Relaxed crystal structures

Li2ZnO2 (P-3m1), relaxed in r2SCAN:
{"group": "P-3m1", "cell": {"a": 3.116, "c": 5.106}, "sites": [["Zn", "1a", 0, 0, 0], ["Li", "2d", "1/3", "2/3", 0.6382], ["O", "2d", "1/3", "2/3", 0.2395]]}

YZnAlSi2 (P3m1), relaxed in r2SCAN:
{"group": "P3m1", "cell": {"a": 4.115, "c": 6.757}, "sites": [["Y", "1a", 0, 0, 0], ["Al", "1b", "1/3", "2/3", 0.6206], ["Zn", "1c", "2/3", "1/3", 0.346], ["Si", "1b", "1/3", "2/3", 0.2506], ["Si", "1c", "2/3", "1/3", 0.7376]]}

Sc2ZnSi2 (P4/mbm), relaxed in PBE:
{"group": "P4/mbm", "cell": {"a": 6.564, "c": 4.026}, "sites": [["Sc", "4h", 0.1743, 0.6743, 0.5], ["Si", "4g", 0.3739, 0.8739, 0], ["Zn", "2a", 0, 0, 0]]}

Nb2Be2Zn (P4/mbm), relaxed in r2SCAN:
{"group": "P4/mbm", "cell": {"a": 6.137, "c": 3.498}, "sites": [["Nb", "4h", 0.1777, 0.6777, 0.5], ["Be", "4g", 0.3814, 0.8814, 0], ["Zn", "2a", 0, 0, 0]]}

Ti3Zn2 (I4/mmm), relaxed in PBE:
{"group": "I4/mmm", "cell": {"a": 2.92, "c": 18.785}, "sites": [["Ti", "2a", 0, 0, 0], ["Ti", "4e", 0, 0, 0.1987], ["Zn", "4e", 0, 0, 0.4025]]}

Ti2ZnB2 (Cmmm), relaxed in r2SCAN:
{"group": "Cmmm", "cell": {"a": 3.025, "b": 11.313, "c": 3.251}, "sites": [["Zn", "2a", 0, 0, 0], ["Ti", "4j", 0, 0.3587, 0.5], ["B", "4i", 0, 0.2123, 0]]}

Ti3ZnAl6 (Cmmm), relaxed in r2SCAN:
{"group": "Cmmm", "cell": {"a": 19.764, "b": 3.93, "c": 3.975}, "sites": [["Ti", "2a", 0, 0, 0], ["Zn", "2c", 0.5, 0, 0.5], ["Al", "4g", 0.403, 0, 0], ["Al", "4h", 0.0972, 0, 0.5], ["Ti", "4g", 0.1931, 0, 0], ["Al", "4h", 0.2974, 0, 0.5]]}

Nb3Zn4Al3 (Cmmm), relaxed in r2SCAN:
{"group": "Cmmm", "cell": {"a": 20.267, "b": 3.871, "c": 3.931}, "sites": [["Nb", "2a", 0, 0, 0], ["Al", "2c", 0.5, 0, 0.5], ["Zn", "4g", 0.4026, 0, 0], ["Zn", "4h", 0.0979, 0, 0.5], ["Nb", "4g", 0.1941, 0, 0], ["Al", "4h", 0.2995, 0, 0.5]]}

Ti3ZnGa6 (Cmmm), relaxed in r2SCAN:
{"group": "Cmmm", "cell": {"a": 19.789, "b": 3.879, "c": 3.955}, "sites": [["Ti", "2a", 0, 0, 0], ["Zn", "2c", 0.5, 0, 0.5], ["Ga", "4g", 0.4039, 0, 0], ["Ga", "4h", 0.097, 0, 0.5], ["Ti", "4g", 0.1906, 0, 0], ["Ga", "4h", 0.2947, 0, 0.5]]}

Ti3ZnGa2Al4 (Cmmm), relaxed in r2SCAN:
{"group": "Cmmm", "cell": {"a": 19.712, "b": 3.908, "c": 3.961}, "sites": [["Ti", "2a", 0, 0, 0], ["Zn", "2c", 0.5, 0, 0.5], ["Al", "4g", 0.4031, 0, 0], ["Al", "4h", 0.097, 0, 0.5], ["Ti", "4g", 0.1936, 0, 0], ["Ga", "4h", 0.2982, 0, 0.5]]}

Hf2ZnB2 (P-6m2), relaxed in PBE:
{"group": "P-6m2", "cell": {"a": 3.146, "c": 8.148}, "sites": [["Hf", "2g", 0, 0, 0.2918], ["B", "1d", "1/3", "2/3", 0.5], ["B", "1f", "2/3", "1/3", 0.5], ["Zn", "1c", "1/3", "2/3", 0]]}

Ti3ZnGa4Al2 (Cmmm), relaxed in r2SCAN:
{"group": "Cmmm", "cell": {"a": 19.703, "b": 3.91, "c": 3.968}, "sites": [["Ti", "2a", 0, 0, 0], ["Zn", "2c", 0.5, 0, 0.5], ["Ga", "4g", 0.403, 0, 0], ["Ga", "4h", 0.0976, 0, 0.5], ["Ti", "4g", 0.1912, 0, 0], ["Al", "4h", 0.2959, 0, 0.5]]}

Ti3ZnGa3Al3 (Amm2), relaxed in r2SCAN:
{"group": "Amm2", "cell": {"a": 3.962, "b": 3.889, "c": 19.781}, "sites": [["Ti", "2a", 0, 0, 0], ["Ti", "2a", 0, 0, 0.1925], ["Ti", "2a", 0, 0, 0.8079], ["Zn", "2b", 0.5, 0, 0.5004], ["Ga", "2a", 0, 0, 0.404], ["Al", "2a", 0, 0, 0.5972], ["Ga", "2b", 0.5, 0, 0.098], ["Al", "2b", 0.5, 0, 0.9027], ["Ga", "2b", 0.5, 0, 0.295], ["Al", "2b", 0.5, 0, 0.7032]]}
